Relaxed structures: P4/mmm Sr2Nb5O9(001) on Pnma Nd2S3(101)

4 cells of Sr2Nb5O9(001) on 1 of Nd2S3(101), with [100] along [010]; the film is strained by +4.6% and −2.3% in the plane and −0.5% along its normal. The learned potential PET-MAD placed the film on the substrate, for up to three pairs of terminations. DFT then relaxed up to 6 Å on each side of the interface, with the rest of the substrate held and the rest of the film rigid, and the same atoms of each slab alone.

The strained slab of P4/mmm Sr2Nb5O9(001) alone (20 Nb, 36 O and 8 Sr atoms), relaxed in r2SCAN+rVV10:
64
Lattice="4.0437 0 0 0 17.3179 0 0 0 23.04" pbc="T T F"
O 3.031 0.643 6.538
O 3.031 4.973 6.538
O 3.031 9.302 6.539
O 3.031 13.631 6.538
O 1.009 2.804 6.573
O 1.009 7.133 6.573
O 1.01 11.463 6.573
O 1.01 15.792 6.572
Nb 1.009 0.63 6.652
Nb 1.009 4.961 6.652
Nb 1.009 9.291 6.652
Nb 1.009 13.62 6.652
Nb 3.031 0.64 8.599
Nb 1.009 2.816 8.594
Nb 3.031 4.97 8.599
Nb 1.009 7.143 8.594
Nb 3.031 9.299 8.6
Nb 1.009 11.474 8.594
Nb 3.031 13.629 8.599
Nb 1.009 15.803 8.594
O 3.031 2.803 8.684
O 3.031 7.132 8.684
O 3.031 11.462 8.684
O 3.031 15.791 8.684
Nb 1.009 0.627 10.595
Nb 1.009 4.956 10.595
Nb 1.009 9.286 10.595
Nb 1.009 13.616 10.595
O 3.031 0.642 10.754
O 1.009 2.797 10.785
O 3.031 4.971 10.754
O 1.009 7.126 10.785
O 3.031 9.301 10.754
O 1.009 11.456 10.785
O 3.031 13.63 10.754
O 1.009 15.785 10.785
Sr 3.028 2.865 12.45
Sr 3.028 7.194 12.45
Sr 3.028 11.524 12.45
Sr 3.028 15.853 12.45
O 1.012 0.578 12.692
O 1.012 4.908 12.692
O 1.012 9.237 12.692
O 1.012 13.567 12.692
Nb 1.01 0.788 14.616
O 3.032 0.807 14.637
O 1.009 2.83 14.586
Nb 1.01 5.118 14.616
O 3.032 5.136 14.637
O 1.009 7.16 14.586
Nb 1.01 9.447 14.616
O 3.032 9.466 14.637
O 1.009 11.489 14.586
Nb 1.01 13.777 14.616
O 3.032 13.795 14.637
O 1.009 15.819 14.586
Sr 3.037 3.131 16.228
Sr 3.037 7.46 16.228
Sr 3.037 11.79 16.228
Sr 3.037 16.119 16.228
O 1.01 0.375 16.529
O 1.01 4.704 16.529
O 1.01 9.034 16.529
O 1.01 13.363 16.529

The interface (20 Nb, 32 Nd, 36 O, 48 S and 8 Sr atoms), relaxed in r2SCAN+rVV10:
144
Lattice="4.0437 0 0 0 17.3179 0 0 0 53.76" pbc="T T F"
Nd 1.009 9.821 7.19
S 3.032 11.866 7.406
S 3.033 7.912 7.456
S 3.034 4.715 8.348
Nd 1.013 2.804 9.014
Nd 1.013 6.623 9.432
Nd 1.01 12.854 9.382
S 1.014 15.518 9.581
S 3.037 1.199 9.937
S 1.012 9.787 9.968
S 3.034 12.823 11.34
S 1.012 4.17 11.472
S 3.035 7.074 11.477
Nd 3.036 15.897 11.488
Nd 3.034 9.918 12.001
Nd 3.035 2.452 12.624
S 1.014 0.459 12.747
S 1.011 14.789 13.613
Nd 1.011 6.345 13.704
S 1.011 11.043 13.707
S 3.033 8.331 14.507
Nd 3.033 13.03 14.51
S 3.033 4.585 14.601
S 3.033 1.567 15.414
Nd 1.011 16.87 15.595
Nd 1.011 9.454 16.189
Nd 1.011 3.438 16.458
S 1.011 12.302 16.568
S 3.033 15.221 16.68
S 1.011 6.503 16.804
S 3.033 9.642 18.155
S 1.011 0.924 18.279
S 3.033 3.843 18.39
Nd 3.033 12.707 18.501
Nd 3.033 6.691 18.77
Nd 3.033 16.593 19.364
S 1.011 14.578 19.545
Nd 1.011 3.116 20.449
S 1.011 11.56 20.358
S 1.011 7.814 20.452
S 3.033 1.356 21.346
S 3.033 5.102 21.252
Nd 3.033 9.801 21.255
S 3.033 15.656 22.159
Nd 1.011 13.641 22.339
Nd 1.011 6.225 22.934
Nd 1.011 0.209 23.203
S 1.011 9.073 23.313
S 3.033 11.992 23.425
S 1.011 3.274 23.549
S 3.033 6.413 24.899
S 1.011 15.013 25.023
S 3.033 0.614 25.135
Nd 3.033 9.478 25.246
Nd 3.033 3.462 25.514
Nd 3.033 13.364 26.109
S 1.011 11.349 26.29
S 1.011 8.331 27.103
S 1.011 4.585 27.197
Nd 1.011 17.204 27.194
S 3.033 1.873 27.997
Nd 3.033 6.572 28
S 3.033 15.445 28.09
Nd 1.012 10.472 29.001
S 3.034 12.434 28.953
Nd 1.012 3.051 29.562
Nd 1.012 14.325 30.124
S 1.012 0.079 30.179
S 1.013 5.898 30.188
S 3.034 8.736 30.172
S 3.034 3.157 31.479
S 1.013 11.767 31.747
Nd 3.034 0.074 32.003
S 3.034 14.75 32.047
Nd 3.035 6.254 32.18
Nd 3.035 10.116 32.465
S 1.013 8.303 33.446
S 1.015 4.926 33.929
S 1.014 0.938 33.978
Nd 3.038 2.986 34.23
O 3.042 3.178 36.481
O 3.043 6.888 36.541
Sr 1.021 8.535 36.471
O 3.044 11.645 36.45
O 3.043 15.48 36.544
Sr 1.023 13.144 36.575
Sr 1.022 17.174 36.679
Sr 1.02 4.775 36.868
O 3.043 0.507 38.17
O 3.043 9.083 38.188
O 1.021 2.532 38.326
O 1.022 11.127 38.308
Nb 3.044 11.07 38.3
Nb 3.043 2.479 38.366
O 1.022 15.284 38.445
Nb 3.043 15.263 38.445
Nb 3.043 6.824 38.458
O 1.021 6.852 38.452
O 3.044 13.307 38.605
O 3.043 4.811 38.659
O 3.043 2.537 40.279
O 3.043 7.185 40.348
O 3.043 11.149 40.268
O 3.043 15.825 40.294
Sr 1.022 0.335 40.538
Sr 1.022 4.647 40.535
Sr 1.022 9.036 40.524
Sr 1.022 13.201 40.474
O 3.044 0.418 42.234
O 1.022 2.582 42.233
O 3.044 4.747 42.234
O 1.022 6.912 42.233
O 3.044 9.077 42.234
O 1.022 11.241 42.233
O 3.044 13.406 42.234
O 1.022 15.571 42.233
Nb 3.045 2.585 42.389
Nb 3.045 6.914 42.389
Nb 3.045 11.243 42.389
Nb 3.045 15.573 42.389
O 1.023 0.417 44.302
O 1.023 4.746 44.302
O 1.023 9.076 44.302
O 1.023 13.405 44.302
Nb 3.046 0.406 44.429
Nb 1.024 2.582 44.408
Nb 3.046 4.736 44.429
Nb 1.024 6.911 44.408
Nb 3.046 9.065 44.429
Nb 1.024 11.241 44.408
Nb 3.046 13.395 44.429
Nb 1.024 15.57 44.408
O 3.044 0.416 46.45
Nb 3.047 2.593 46.353
O 3.044 4.745 46.45
Nb 3.047 6.922 46.353
O 3.044 9.075 46.45
Nb 3.047 11.252 46.353
O 3.044 13.404 46.45
Nb 3.047 15.581 46.353
O 1.023 2.578 46.493
O 1.023 6.908 46.493
O 1.023 11.237 46.493
O 1.023 15.567 46.493

The strained slab of P4/mmm Sr2Nb5O9(001) alone (20 Nb, 36 O and 8 Sr atoms), relaxed in r2SCAN+rVV10:
64
Lattice="4.0437 0 0 0 17.3179 0 0 0 23.04" pbc="T T F"
O 3.049 2.806 6.515
O 3.049 7.138 6.515
O 3.049 11.464 6.515
O 3.049 15.795 6.515
Sr 1.028 0.087 6.824
Sr 1.027 4.417 6.826
Sr 1.027 8.748 6.824
Sr 1.027 13.075 6.824
O 3.049 0.384 8.443
O 1.027 2.399 8.385
Nb 3.049 2.394 8.418
O 3.049 4.715 8.444
O 1.027 6.731 8.385
Nb 3.049 6.725 8.418
O 3.049 9.044 8.445
O 1.027 11.059 8.386
Nb 3.049 11.053 8.418
O 3.049 13.373 8.442
O 1.027 15.388 8.384
Nb 3.049 15.382 8.417
O 3.049 2.625 10.335
O 3.049 6.956 10.335
O 3.049 11.286 10.335
O 3.049 15.614 10.335
Sr 1.028 0.328 10.631
Sr 1.028 4.658 10.631
Sr 1.028 8.986 10.63
Sr 1.028 13.316 10.631
O 3.049 0.396 12.278
O 1.027 2.56 12.277
O 3.049 4.725 12.278
O 1.027 6.89 12.277
O 3.049 9.055 12.278
O 1.027 11.219 12.277
O 3.049 13.384 12.278
O 1.027 15.549 12.277
Nb 3.05 2.562 12.433
Nb 3.05 6.892 12.433
Nb 3.05 11.221 12.433
Nb 3.05 15.551 12.433
O 1.028 0.395 14.346
O 1.028 4.724 14.346
O 1.028 9.053 14.346
O 1.028 13.383 14.346
Nb 3.051 0.384 14.473
Nb 1.029 2.559 14.452
Nb 3.051 4.713 14.473
Nb 1.029 6.889 14.452
Nb 3.051 9.043 14.473
Nb 1.029 11.218 14.452
Nb 3.051 13.372 14.473
Nb 1.029 15.548 14.452
Nb 3.052 2.57 16.397
Nb 3.052 6.9 16.397
Nb 3.052 11.229 16.397
Nb 3.052 15.559 16.397
O 3.049 0.393 16.494
O 1.028 2.556 16.537
O 3.049 4.723 16.494
O 1.028 6.885 16.537
O 3.049 9.052 16.494
O 1.028 11.215 16.537
O 3.049 13.382 16.494
O 1.028 15.544 16.537
